Hexagonal Sc2MnO3S from first principles

Sc2MnO3S was modelled from Sc2CuO3S (P-6m2; itself a randomly generated crystal) by replacing Cu by Mn.

Method
Structure relaxed by PBEsol in the program Quantum ESPRESSO. Relaxed separately: the machine-learned potential PET-OMat-S.

Computing times, on virtual CPUs of a shared server
Method | k-points | One run
PBEsol (Quantum ESPRESSO) | 14×14×4 | 2 min on 8 CPUs
PET-OMat-S | n/a | 1 s on 1 CPU
One run is the wall time to compute the 7-atom cell from scratch, at fixed geometry with those k-points, plus any analysis of its bands, orbitals and charges, which differs between methods.

The density of states is a broadened average over interpolated bands, and can be 20% or more from the value at the Fermi level itself. The formation energy's elemental references include antiferromagnetic fcc Mn and the S8 molecule. The spins were started parallel, and another order may lie lower.

Structure
data_Sc2MnO3S
_symmetry_space_group_name_H-M 'P-6m2'
_symmetry_Int_Tables_number 187
_cell_length_a 3.344
_cell_length_b 3.344
_cell_length_c 10.94
_cell_angle_alpha 90
_cell_angle_beta 90
_cell_angle_gamma 120
loop_
_atom_site_label
_atom_site_fract_x
_atom_site_fract_y
_atom_site_fract_z
O1 0.3333 0.6667 0.2236
O2 0.6667 0.3333 0.5
S1 0.6667 0.3333 0
Sc1 0 0 0.1645
Mn1 0 0 0.5

Properties
Property | PBEsol | PET-OMat-S
Formation energy (eV/atom) | −2.392 | n/a
Spin moment per atom (μB) | 0.67 | n/a
Volume per atom (Å³) | 15.14 | 17.77
Bulk modulus (GPa) | n/a | 47
Density of states at E_F (states/eV per atom) | 0.26 | n/a

It has no band gap in PBEsol.

Stability
At 0 K, PET-OMat-S finds it unstable, with imaginary vibration in a supercell of 28 atoms (down to 131i cm⁻¹).